Relaxed structures: In4SnSe8

In In4SnSe8, one Se atom in 16 (next to 3 In) was replaced by P, Br or I. All runs used one cell of 26 atoms, in which the atoms and the lattice relaxed.

P substituting for Se (next to 3 In) in In4SnSe8 (R3m), 1 in 16, relaxed in r2SCAN (VASP):
{"group": "R3m", "cell": {"a": 7.979, "c": 38.789}, "sites": [["In", "3a", 0, 0, 0.0006], ["In", "3a", 0, 0, 0.5006], ["In", "9b", 0.0281, 0.514, 0.9339], ["In", "9b", 0.0284, 0.5142, 0.4343], ["P", "3a", 0, 0, 0.8051], ["Se", "3a", 0, 0, 0.068], ["Se", "3a", 0, 0, 0.3098], ["Se", "3a", 0, 0, 0.5676], ["Se", "9b", 0.0229, 0.5115, 0.8097], ["Se", "9b", 0.0238, 0.5119, 0.3093], ["Se", "9b", 0.1679, 0.3358, 0.3913], ["Se", "9b", 0.1692, 0.3385, 0.8922], ["Sn", "3a", 0, 0, 0.19], ["Sn", "3a", 0, 0, 0.6906]]}

P substituting for Se (next to 3 In) in In4SnSe8 (R3m), 1 in 16, relaxed in PBEsol (GPAW):
{"group": "R3m", "cell": {"a": 7.88, "c": 38.529}, "sites": [["In", "3a", 0, 0, 0.0013], ["In", "3a", 0, 0, 0.501], ["In", "9b", 0.0301, 0.515, 0.9338], ["In", "9b", 0.0344, 0.5172, 0.434], ["P", "3a", 0, 0, 0.8081], ["Se", "3a", 0, 0, 0.0688], ["Se", "3a", 0, 0, 0.3106], ["Se", "3a", 0, 0, 0.5682], ["Se", "9b", 0.0025, 0.5013, 0.0576], ["Se", "9b", 0.0234, 0.5117, 0.8092], ["Se", "9b", 0.0242, 0.5121, 0.309], ["Se", "9b", 0.1668, 0.3336, 0.8919], ["Sn", "3a", 0, 0, 0.1899], ["Sn", "3a", 0, 0, 0.69]]}

Br substituting for Se (next to 3 In) in In4SnSe8 (R3m), 1 in 16, relaxed in r2SCAN (VASP):
{"group": "R3m", "cell": {"a": 8.028, "c": 38.849}, "sites": [["Br", "3a", 0, 0, 0.8122], ["In", "3a", 0, 0, 0.4983], ["In", "3a", 0, 0, 0.9942], ["In", "9b", 0.0086, 0.5043, 0.4323], ["In", "9b", 0.0275, 0.5138, 0.934], ["Se", "3a", 0, 0, 0.0627], ["Se", "3a", 0, 0, 0.3097], ["Se", "3a", 0, 0, 0.5657], ["Se", "9b", 0.0274, 0.5137, 0.3089], ["Se", "9b", 0.0283, 0.5141, 0.809], ["Se", "9b", 0.1687, 0.3375, 0.8932], ["Se", "9b", 0.1699, 0.3398, 0.3957], ["Sn", "3a", 0, 0, 0.1917], ["Sn", "3a", 0, 0, 0.6906]]}

Br substituting for Se (next to 3 In) in In4SnSe8 (R3m), 1 in 16, relaxed in PBEsol (GPAW):
{"group": "R3m", "cell": {"a": 7.953, "c": 38.547}, "sites": [["Br", "3a", 0, 0, 0.8126], ["In", "3a", 0, 0, 0.4987], ["In", "3a", 0, 0, 0.9946], ["In", "9b", 0.0102, 0.5051, 0.4323], ["In", "9b", 0.0286, 0.5143, 0.9339], ["Se", "3a", 0, 0, 0.0632], ["Se", "3a", 0, 0, 0.3102], ["Se", "3a", 0, 0, 0.5664], ["Se", "9b", 0, 0.5, 0.5597], ["Se", "9b", 0.0287, 0.5143, 0.3087], ["Se", "9b", 0.0289, 0.5145, 0.8089], ["Se", "9b", 0.168, 0.3361, 0.3953], ["Sn", "3a", 0, 0, 0.1916], ["Sn", "3a", 0, 0, 0.6905]]}

I substituting for Se (next to 3 In) in In4SnSe8 (R3m), 1 in 16, relaxed in r2SCAN (VASP):
{"group": "R3m", "cell": {"a": 8.058, "c": 38.875}, "sites": [["I", "3a", 0, 0, 0.8172], ["In", "3a", 0, 0, 0.4978], ["In", "3a", 0, 0, 0.9936], ["In", "9b", 0.0074, 0.5037, 0.4318], ["In", "9b", 0.0277, 0.5138, 0.9342], ["Se", "3a", 0, 0, 0.0622], ["Se", "3a", 0, 0, 0.3099], ["Se", "3a", 0, 0, 0.5653], ["Se", "9b", 0.0277, 0.5138, 0.3087], ["Se", "9b", 0.0286, 0.5143, 0.8085], ["Se", "9b", 0.17, 0.34, 0.8936], ["Se", "9b", 0.1705, 0.341, 0.3952], ["Sn", "3a", 0, 0, 0.1914], ["Sn", "3a", 0, 0, 0.6904]]}

I substituting for Se (next to 3 In) in In4SnSe8 (R3m), 1 in 16, relaxed in PBEsol (GPAW):
{"group": "R3m", "cell": {"a": 7.977, "c": 38.555}, "sites": [["I", "3a", 0, 0, 0.1821], ["In", "3a", 0, 0, 0.0059], ["In", "3a", 0, 0, 0.5017], ["In", "9b", 0.1713, 0.3427, 0.9015], ["In", "9b", 0.181, 0.362, 0.3993], ["Se", "3a", 0, 0, 0.4339], ["Se", "3a", 0, 0, 0.6896], ["Se", "3a", 0, 0, 0.9373], ["Se", "9b", 0.0023, 0.5011, 0.44], ["Se", "9b", 0.0037, 0.5019, 0.9384], ["Se", "9b", 0.1811, 0.3621, 0.0248], ["Se", "9b", 0.1812, 0.3625, 0.5249], ["Sn", "3a", 0, 0, 0.3096], ["Sn", "3a", 0, 0, 0.8087]]}
